Relaxed surfaces of SbBiCu2S4 (Pmn21)

Miller indices refer to the conventional cell with roughly a = 3.8 Å, b = 6.1 Å, c = 14.4 Å. A slab's termination, or an adsorbate's site, needn't be the most stable one. Unless it was free, the lattice is the bulk crystal's, which may come from another functional.

A (001) slab (2 Bi, 4 Cu, 8 S and 2 Sb atoms), relaxed in r2SCAN+D4 with the first 8 atoms held:
16
Lattice="3.8298 0 0 0 6.1059 0 0 0 26.8092" pbc="T T F"
Sb 0 5.988 10.755
S 0 2.274 11.272
Cu 1.915 3.062 12.3
S 1.915 5.333 12.38
S 1.915 2.264 14.429
Cu 1.915 6.097 14.526
S 0 5.415 15.626
Bi 0 2.909 16.142
S 0 3.748 7.082
Cu 0 5.855 7.78
S 1.915 0.712 8.312
Bi 1.915 3.226 8.801
Sb 1.915 0.149 18.074
S 1.915 3.877 18.682
Cu 0 2.881 19.147
S 0 0.732 19.683

A (100) slab (6 Bi, 12 Cu, 24 S and 6 Sb atoms), relaxed in r2SCAN+D4 with the first 16 atoms held:
48
Lattice="6.1059 0 0 0 14.3978 0 0 0 24.0344" pbc="T T F"
Sb 5.988 0.918 11.06
S 2.274 1.435 11.06
S 5.415 5.79 11.06
Bi 2.909 6.306 11.06
S 0.773 9.743 11.06
Cu 3.044 9.663 11.06
S 3.842 11.791 11.06
Cu 0.009 11.888 11.06
Cu 3.062 2.464 12.975
S 5.333 2.544 12.975
S 2.264 4.592 12.975
Cu 6.097 4.689 12.975
Sb 0.118 8.117 12.975
S 3.832 8.634 12.975
S 0.691 12.989 12.975
Bi 3.197 13.504 12.975
S 3.769 11.87 7.076
S 2.444 1.443 7.243
S 5.585 5.802 7.244
S 0.748 9.715 7.275
Sb 0.21 0.775 7.449
Bi 3.241 6.484 7.363
Cu 2.848 10.039 7.925
Cu 5.8 11.576 7.907
Sb 0.298 8.12 9.013
Bi 3.366 13.486 8.954
S 2.359 4.656 9.069
S 3.868 8.501 9.126
S 0.71 13.152 9.08
Cu 3.121 2.498 9.174
S 5.419 2.508 9.154
Cu 0.063 4.682 9.16
S 2.238 1.302 14.908
S 0.687 9.707 14.88
Cu 2.985 9.696 14.861
Cu 6.043 11.881 14.874
Sb 5.808 0.921 15.022
S 5.396 5.953 14.954
S 3.747 11.855 14.965
Bi 2.74 6.288 15.08
Cu 3.258 2.841 16.11
Cu 0.306 4.377 16.127
Sb 5.896 7.974 16.585
Bi 2.865 13.683 16.672
S 5.358 2.516 16.759
S 3.662 8.642 16.791
S 0.521 13.001 16.791
S 2.336 4.671 16.958

A (001) slab (2 Bi, 4 Cu, 8 S and 2 Sb atoms), relaxed in r2SCAN+D4 with the first 8 atoms held:
16
Lattice="3.8298 0 0 0 6.1059 0 0 0 27.046" pbc="T T F"
S 1.915 2.264 10.904
Cu 1.915 6.097 11
S 0 5.415 12.101
Bi 0 2.909 12.617
Sb 1.915 0.118 14.429
S 1.915 3.832 14.946
Cu 0 3.044 15.974
S 0 0.773 16.054
Sb 0 6.053 7.359
S 0 2.277 7.748
Cu 1.915 2.999 8.75
S 1.915 5.266 8.881
S 0 3.899 18.088
Cu 0 0.058 18.221
S 1.915 0.692 19.282
Bi 1.915 3.121 19.707

A (105) slab (10 Bi, 20 Cu, 40 S and 10 Sb atoms), relaxed in r2SCAN+D4 with the first 26 atoms held:
80
Lattice="6.1059 0 0 0 23.9578 0 0 0 24.7887" pbc="T T F"
S 0.773 5.855 10.389
S 5.333 17.834 10.389
S 3.832 3.658 10.654
S 2.274 15.637 10.654
S 0.691 9.336 11.833
S 5.415 21.315 11.833
S 3.842 7.086 12.027
S 2.264 19.065 12.027
Cu 0.009 7.144 12.104
Cu 6.097 19.123 12.104
Bi 3.197 9.646 12.245
Bi 2.909 21.625 12.245
Sb 0.118 0.287 12.543
Sb 5.988 12.266 12.543
Cu 3.044 2.746 12.627
Cu 3.062 14.725 12.627
S 0.773 2.794 12.691
S 5.333 14.773 12.691
S 3.832 0.597 12.956
S 2.274 12.576 12.956
S 0.691 6.275 14.135
S 5.415 18.254 14.135
S 3.842 4.025 14.328
S 2.264 16.004 14.328
Cu 0.009 4.083 14.405
Cu 6.097 16.062 14.405
S 5.502 3.443 7.201
S 0.604 15.422 7.201
S 2.391 1.221 7.466
S 3.715 13.2 7.466
Bi 3.15 3.766 7.883
Sb 0.214 6.64 7.941
Bi 2.956 15.745 7.883
Sb 5.892 18.619 7.941
S 0.69 8.973 7.955
S 5.416 20.952 7.955
Cu 0.256 1.579 8.055
Cu 5.849 13.558 8.055
S 3.869 6.633 8.255
S 2.236 18.612 8.255
Cu 2.747 8.491 8.542
Cu 3.359 20.47 8.542
S 5.461 0.302 9.638
S 0.645 12.281 9.638
S 3.823 10.049 9.701
S 2.283 22.027 9.701
Cu 6.082 10.055 9.788
Cu 0.024 22.034 9.788
Bi 2.922 0.612 9.916
Bi 3.184 12.591 9.916
Sb 0.172 3.364 10.231
Sb 5.934 15.343 10.231
Cu 3.054 5.871 10.273
Cu 3.052 17.85 10.273
Bi 3.255 6.571 14.545
Bi 2.851 18.55 14.545
Sb 5.964 9.402 14.834
Sb 0.142 21.381 14.834
Cu 3.048 11.854 15.001
S 5.322 11.859 15.033
S 0.783 23.837 15.033
Cu 3.058 23.832 15.001
S 2.279 9.647 15.203
S 3.827 21.626 15.203
Cu 5.779 1.382 16.243
Cu 0.327 13.361 16.243
S 0.723 3.308 16.466
S 5.383 15.287 16.466
Sb 0.082 6.216 16.765
Cu 3.216 8.392 16.785
Sb 6.024 18.195 16.765
Cu 2.89 20.371 16.785
S 3.745 0.874 16.898
Bi 3.258 3.317 16.869
S 2.361 12.853 16.898
Bi 2.848 15.296 16.869
S 5.402 8.69 17.162
S 0.703 20.669 17.162
S 2.3 6.514 17.564
S 3.806 18.493 17.564

A (103) slab (8 Bi, 16 Cu, 32 S and 8 Sb atoms), relaxed in r2SCAN+D4 with the first 32 atoms held:
64
Lattice="6.1059 0 0 0 18.4201 0 0 0 24.8284" pbc="T T F"
Cu 3.044 5.164 10.223
Cu 3.062 14.374 10.223
S 0.773 5.226 10.273
S 5.333 14.436 10.273
Sb 0.118 2.762 10.756
S 0.691 8.958 10.801
Sb 5.988 11.972 10.756
S 5.415 18.168 10.801
Bi 2.909 0.151 11.123
S 3.832 3.165 11.079
Bi 3.197 9.361 11.123
S 2.274 12.376 11.079
S 3.842 6.828 11.551
Cu 0.009 6.903 11.611
S 2.264 16.038 11.551
Cu 6.097 16.113 11.611
Cu 3.044 2.775 13.217
Cu 3.062 11.985 13.217
S 0.773 2.838 13.267
S 5.333 12.048 13.267
Sb 0.118 0.373 13.75
Sb 5.988 9.583 13.75
S 0.691 6.569 13.795
S 5.415 15.779 13.795
S 3.832 0.777 14.072
Bi 3.197 6.972 14.117
S 2.274 9.987 14.072
Bi 2.909 16.182 14.117
S 3.842 4.439 14.545
S 2.264 13.649 14.545
Cu 0.009 4.514 14.605
Cu 6.097 13.724 14.605
S 0.684 7.741 7.227
S 5.422 16.951 7.227
Sb 0.198 5.469 7.734
Sb 5.908 14.679 7.734
Cu 2.763 7.51 7.9
Cu 3.343 16.72 7.9
S 5.541 2.227 7.961
S 0.565 11.437 7.961
S 3.857 5.601 8.068
S 2.249 14.811 8.068
Bi 3.166 2.769 8.311
Bi 2.94 11.979 8.311
S 2.31 0.152 8.58
S 3.796 9.362 8.58
Cu 0.041 0.12 8.652
Cu 6.065 9.33 8.652
S 0.746 0.337 16.175
Cu 3.029 0.349 16.204
S 5.36 9.547 16.175
Cu 3.077 9.559 16.204
Sb 0.135 6.927 16.426
Sb 5.971 16.137 16.426
S 0.723 4.116 16.781
S 5.383 13.326 16.781
Cu 5.788 2.154 16.949
Cu 0.318 11.364 16.949
S 2.37 7.468 16.958
S 3.736 16.678 16.958
Bi 3.272 4.257 17.162
Bi 2.833 13.467 17.162
S 3.74 1.875 17.712
S 2.366 11.085 17.712
